Relaxed surfaces of Fe14CoGe (Cmmm)

Miller indices refer to the conventional cell with roughly a = 5.8 Å, b = 8.0 Å, c = 8.0 Å. A slab's termination, or an adsorbate's site, needn't be the most stable one. Unless it was free, the lattice is the bulk crystal's, which may come from another functional.

A (112) slab (4 Co, 56 Fe and 4 Ge atoms, net moment 160 μB), relaxed in r2SCAN with the first 24 atoms held:
64
Lattice="4.9664 0 0 -1.7906 12.397 0 0 0 25.6399" pbc="T T F"
Fe 0.868 0.387 10.909
Fe 3.347 0.435 10.894
Fe -0.031 6.625 10.885
Fe 2.456 6.603 10.93
Ge 0 2.626 11.664
Fe 2.483 2.626 11.664
Fe -0.895 8.825 11.664
Fe 1.588 8.825 11.664
Fe 1.619 4.818 12.435
Fe 4.099 4.866 12.42
Fe 0.72 11.046 12.399
Fe 3.207 11.024 12.444
Co 1.689 0.84 13.196
Fe 4.172 0.84 13.196
Fe 0.794 7.038 13.196
Fe 3.277 7.038 13.196
Fe 3.347 3.053 13.948
Fe 0.868 3.031 13.993
Fe 2.456 9.211 13.972
Fe -0.031 9.259 13.957
Fe 0 5.252 14.727
Fe 2.483 5.252 14.727
Fe -0.895 11.451 14.727
Ge 1.588 11.451 14.727
Fe 1.006 1.765 7.148
Fe 3.489 1.735 7.166
Co -0.021 8.006 7.245
Fe 2.548 8.068 7.174
Fe -0.873 10.134 7.835
Fe 1.623 10.239 7.823
Fe 2.515 3.902 7.901
Fe 0.008 3.955 7.856
Ge 1.431 6.151 8.328
Fe 3.932 6.168 8.587
Fe 0.671 12.386 8.599
Fe 3.159 12.371 8.559
Fe 1.652 2.183 9.398
Fe 4.141 2.197 9.358
Fe 0.758 8.418 9.369
Fe 3.237 8.409 9.4
Fe 0.831 4.444 10.115
Fe -0.091 10.604 10.117
Fe 2.39 10.625 10.129
Co 3.309 4.39 10.154
Fe 0.028 1.241 15.508
Fe 2.509 1.286 15.5
Fe -0.84 7.489 15.52
Fe 1.638 7.451 15.511
Fe 4.154 3.47 16.244
Co 3.216 9.697 16.199
Fe 1.671 3.478 16.26
Fe 0.731 9.637 16.273
Fe -0.03 11.885 17.032
Fe 0.954 5.672 17.098
Fe 3.419 5.694 17.059
Fe 2.473 11.875 17.107
Fe 2.49 7.915 17.739
Fe 0.845 1.672 17.781
Fe 3.334 1.713 17.813
Ge 0.017 7.752 18.037
Fe -1.026 10.038 18.361
Fe -0.105 3.863 18.47
Fe 2.39 3.938 18.468
Fe 1.49 10.069 18.483

A (132) slab (5 Co, 70 Fe and 5 Ge atoms, net moment 202.4 μB), relaxed in r2SCAN with the first 32 atoms held:
80
Lattice="9.4751 0 0 0.9385 9.5341 0 0 0 24.0486" pbc="T T F"
Fe 3.905 4.429 10.201
Fe 8.643 4.429 10.201
Ge 4.375 9.196 10.201
Fe 9.112 9.196 10.201
Fe 0.875 0.757 10.708
Fe 5.62 0.803 10.716
Fe 6.071 5.525 10.701
Fe 1.329 5.572 10.702
Fe 3.02 1.876 11.245
Fe 7.757 1.876 11.245
Co 3.489 6.643 11.245
Fe 8.227 6.643 11.245
Fe 0.419 2.95 11.774
Fe 5.165 2.995 11.782
Fe 5.649 7.714 11.788
Fe 0.907 7.761 11.789
Ge 2.604 4.091 12.289
Fe 7.341 4.091 12.289
Fe 3.073 8.858 12.289
Fe 7.811 8.858 12.289
Fe 4.3 0.42 12.789
Fe 9.033 0.467 12.789
Fe 4.788 5.231 12.804
Fe 9.518 5.186 12.795
Co 1.718 1.538 13.333
Fe 6.456 1.538 13.333
Fe 2.188 6.305 13.333
Fe 6.925 6.305 13.333
Fe 3.879 2.609 13.876
Fe 8.612 2.656 13.876
Fe 4.333 7.424 13.87
Fe 9.062 7.379 13.862
Fe 5.435 2.345 7.213
Fe 0.693 2.467 7.154
Fe 1.192 7.227 7.172
Co 5.945 7.312 7.207
Fe 8.157 8.305 7.618
Fe 3.416 8.377 7.611
Fe 2.959 3.517 7.685
Fe 7.704 3.586 7.658
Ge 5.183 4.811 7.845
Fe 9.921 4.747 8.094
Fe 5.699 9.517 8.051
Fe 10.371 9.525 8.071
Fe 2.175 1.144 8.552
Fe 6.955 1.07 8.57
Fe 2.661 5.845 8.573
Fe 7.358 5.901 8.613
Co 4.302 2.174 9.215
Fe 9.049 2.215 9.175
Fe 4.781 6.957 9.164
Fe 9.502 6.972 9.17
Fe 1.735 3.321 9.701
Fe 6.454 3.311 9.667
Fe 2.192 8.052 9.659
Fe 6.928 8.101 9.702
Fe 1.297 3.738 14.397
Fe 6.043 3.761 14.391
Ge 1.76 8.547 14.374
Fe 6.502 8.546 14.383
Fe 3.468 4.841 14.847
Fe 3.004 0.125 14.887
Fe 7.773 0.089 14.893
Fe 8.219 4.918 14.863
Co 0.892 5.988 15.424
Fe 0.39 1.244 15.485
Fe 5.14 1.22 15.478
Fe 5.585 5.974 15.453
Fe 2.591 2.334 15.995
Fe 7.309 2.298 15.98
Fe 3.087 7.018 15.974
Fe 7.735 7.125 15.967
Fe 4.795 3.537 16.44
Fe 5.267 8.283 16.418
Fe 9.93 8.177 16.469
Ge 9.459 3.499 16.568
Fe 2.288 4.604 16.839
Fe 7.047 4.673 16.858
Fe 2.73 9.279 16.864
Fe 7.55 9.419 16.913

A (011) slab (4 Co, 56 Fe and 4 Ge atoms, net moment 162.6 μB), relaxed in r2SCAN with the first 32 atoms held:
64
Lattice="5.7929 0 0 0 11.4111 0 0 0 24.1559" pbc="T T F"
Fe 2.896 0.012 9.923
Fe 0 2.853 9.944
Fe 2.896 2.853 9.944
Fe 0 5.727 9.932
Ge 0 8.558 9.944
Co 2.896 8.558 9.944
Fe 2.896 5.693 9.966
Fe 0 11.389 9.957
Fe 1.448 1.426 11.371
Fe 4.345 1.426 11.371
Fe 1.409 4.269 11.361
Fe 4.384 4.269 11.361
Fe 1.448 7.132 11.371
Fe 4.345 7.132 11.371
Fe 1.488 9.994 11.38
Fe 4.305 9.994 11.38
Fe 0 0 12.797
Fe 2.896 0 12.797
Fe 0 2.84 12.818
Fe 2.896 2.874 12.784
Co 0 5.706 12.797
Ge 2.896 5.706 12.797
Fe 2.896 8.537 12.81
Fe 0 8.571 12.776
Fe 1.488 1.417 14.214
Fe 4.305 1.417 14.214
Fe 1.448 4.279 14.223
Fe 4.345 4.279 14.223
Fe 1.409 7.142 14.233
Fe 4.384 7.142 14.233
Fe 1.448 9.985 14.223
Fe 4.345 9.985 14.223
Ge 2.896 0.028 6.998
Fe 2.896 5.772 7.137
Fe 2.896 8.698 7.073
Fe 2.896 2.782 7.17
Fe 0 2.924 7.192
Fe 0 5.732 7.168
Fe 0 8.466 7.152
Co 0 11.408 7.2
Fe 1.411 1.413 8.498
Fe 4.381 1.413 8.498
Fe 1.468 4.286 8.503
Fe 4.325 4.286 8.503
Fe 1.495 7.142 8.48
Fe 4.298 7.142 8.48
Fe 1.441 9.992 8.479
Fe 4.351 9.992 8.479
Fe 2.896 5.734 15.621
Fe 0 0.041 15.685
Ge 0 2.823 15.746
Co 2.896 2.86 15.664
Fe 0 5.674 15.691
Fe 0 8.572 15.69
Fe 2.896 8.556 15.671
Fe 2.896 11.382 15.654
Fe 1.463 7.137 17.029
Fe 4.329 7.137 17.029
Fe 1.453 9.998 17.033
Fe 4.34 9.998 17.033
Fe 1.612 1.331 17.07
Fe 4.181 1.331 17.07
Fe 1.601 4.38 17.062
Fe 4.192 4.38 17.062
